Relaxed surfaces of HgZn2S3 (Imm2)

Miller indices refer to the conventional cell with roughly a = 3.9 Å, b = 11.7 Å, c = 5.5 Å. A slab's termination, or an adsorbate's site, needn't be the most stable one. Unless it was free, the lattice is the bulk crystal's, which may come from another functional.

A (010) slab (3 Hg, 9 S and 6 Zn atoms), relaxed in r2SCAN+rVV10 with the first 6 atoms held:
18
Lattice="3.883 0 0 0 5.5761 0 0 0 29.7502" pbc="T T F"
Zn 1.941 2.716 12.936
S 0 1.42 13.04
S 1.941 4.208 14.722
Zn 0 5.504 14.826
S 0 1.113 16.814
Hg 1.941 2.766 16.814
S 1.941 4.099 7.037
Zn 0 5.132 7.555
S 0 1.401 8.883
Zn 1.941 2.705 8.871
S 1.941 3.866 10.923
Hg 0 5.518 10.995
Zn 0 5.487 18.778
S 1.941 4.178 18.935
S 0 1.423 20.57
Zn 1.941 2.722 20.815
Hg 0 5.135 22.189
S 1.941 3.766 22.865

A (100) slab (6 Hg, 18 S and 12 Zn atoms), relaxed in r2SCAN+rVV10:
36
Lattice="5.5761 0 0 0 11.7324 0 0 0 23.8474" pbc="T T F"
S 1.057 5.866 6.771
S 1.428 2.14 6.972
S 1.428 9.593 6.972
Hg 0.313 0 7.459
Zn 0.205 3.93 7.564
Zn 0.205 7.802 7.564
Hg 2.639 5.866 8.716
Zn 2.653 1.987 8.926
Zn 2.653 9.745 8.926
S 3.86 0 8.968
S 4.112 3.812 9.092
S 4.112 7.92 9.092
S 1.355 2.088 10.905
S 1.085 5.866 10.876
S 1.355 9.644 10.905
Hg 5.456 0 11.022
Zn 5.447 3.897 11.033
Zn 5.447 7.835 11.033
Zn 2.659 1.969 12.814
Hg 2.668 5.866 12.825
Zn 2.659 9.763 12.814
S 4.143 3.778 12.942
S 4.143 7.955 12.942
S 3.873 0 12.972
S 1.324 2.054 14.755
S 1.324 9.678 14.755
Zn 5.441 3.879 14.921
S 1.071 5.866 14.88
Zn 5.441 7.853 14.921
Hg 5.427 0 15.132
Zn 2.993 1.936 16.283
Zn 2.993 9.796 16.283
Hg 3.101 5.866 16.388
S 4.216 3.727 16.875
S 4.216 8.006 16.875
S 3.845 0 17.076

A (010) slab (3 Hg, 9 S and 6 Zn atoms), relaxed in r2SCAN+rVV10:
18
Lattice="3.883 0 0 0 5.5761 0 0 0 30.057" pbc="T T F"
S 0 1.422 6.911
Zn 1.941 2.384 7.591
Hg 0 0.061 9.022
S 1.941 3.975 9.202
S 0 1.444 11.222
Zn 1.941 2.751 11.187
S 1.941 4.251 12.949
Zn 0 5.549 13.025
S 0 1.148 15.029
Hg 1.941 2.797 15.029
Zn 0 5.549 17.032
S 1.941 4.251 17.108
S 0 1.444 18.835
Zn 1.941 2.751 18.87
S 1.941 3.975 20.855
Hg 0 0.061 21.035
Zn 1.941 2.384 22.466
S 0 1.422 23.146

A (132) slab (6 Hg, 18 S and 12 Zn atoms), relaxed in r2SCAN+rVV10 with the first 12 atoms held:
36
Lattice="6.779 0 0 0.0691 9.5602 0 0 0 24.2232" pbc="T T F"
S 5.8 5.715 10.99
Zn 3.385 0.018 11.119
S 3.272 2.351 11.137
Hg 5.676 3.175 11.171
Zn 1.229 6.391 11.152
S 1.296 8.723 11.274
S 4.688 8.877 12.949
Zn 2.273 3.18 13.079
S 2.16 5.514 13.096
Hg 4.564 6.338 13.131
Zn 0.117 9.553 13.112
S 0.115 2.325 13.234
S 1.358 8.894 6.865
S 5.473 5.624 7.11
S 3.411 2.471 7.229
Hg 0.908 6.573 7.586
Zn 3.168 0.276 7.676
Zn 5.373 3.456 7.712
S 0.146 2.497 9.045
Hg 0.208 9.494 9.048
Zn 2.356 3.229 9.139
Zn 4.575 6.404 9.099
S 4.521 8.751 9.201
S 2.422 5.553 9.337
S 3.476 2.51 14.948
S 1.138 8.672 15.003
Zn 5.706 3.081 15.133
Zn 1.215 6.345 15.093
S 5.826 5.439 15.175
Hg 3.563 9.553 15.199
Zn 6.496 0.065 16.537
Zn 4.382 6.519 16.538
Hg 1.834 3.472 16.684
S 6.566 2.239 17.129
S 2.308 5.835 17.077
S 4.68 8.633 17.26

A (130) slab (10 Hg, 30 S and 20 Zn atoms), relaxed in r2SCAN+rVV10:
60
Lattice="5.5761 0 0 0 16.5332 0 0 0 27.9637" pbc="T T F"
Hg 5.454 5.582 8.083
Zn 5.528 10.997 8.226
S 1.533 1.315 8.339
S 3.739 4.025 8.272
S 1.298 12.646 8.324
Zn 5.541 16.413 8.272
S 4.132 9.39 8.351
S 1.575 7.111 8.517
S 3.995 14.98 8.543
Hg 5.475 2.745 9.753
Zn 2.713 5.502 9.821
Hg 2.764 11.072 9.763
Zn 2.706 16.45 9.845
Zn 5.551 8.235 9.851
Zn 5.503 13.761 9.889
S 4.223 6.76 11.121
S 3.912 1.351 11.219
S 1.149 9.692 11.215
S 1.384 15.056 11.182
S 1.404 4.198 11.273
S 4.215 12.47 11.343
Zn 2.701 2.774 12.595
Zn 5.519 5.467 12.566
Hg 2.783 8.266 12.567
Zn 5.517 11.048 12.65
Zn 2.725 13.763 12.588
Hg 5.547 0.029 12.663
S 4.218 4.021 13.862
S 1.118 6.904 13.949
S 1.429 12.326 13.897
S 3.906 15.159 14.015
S 1.43 1.51 14.102
S 4.217 9.738 14.067
Hg 2.759 5.502 15.3
Zn 2.729 11.016 15.314
Zn 2.731 0.064 15.398
Zn 5.49 2.756 15.369
Zn 5.513 8.301 15.376
Hg 5.571 13.797 15.397
S 1.427 9.594 16.62
S 4.192 1.332 16.691
S 1.124 4.179 16.744
S 3.937 12.372 16.749
S 4.172 7.008 16.782
S 1.435 15.304 16.843
Zn 5.501 0.029 18.143
Zn 5.494 5.614 18.119
Zn 2.715 8.303 18.075
Zn 2.763 13.828 18.113
Hg 2.687 2.786 18.211
Hg 5.552 10.992 18.201
S 1.207 7.084 19.421
S 4.363 14.953 19.447
S 4.321 4.216 19.625
S 4.086 9.418 19.64
S 1.344 12.674 19.613
S 0.951 1.505 19.692
Zn 2.753 5.651 19.692
Zn 2.74 11.067 19.738
Hg 2.666 16.482 19.881
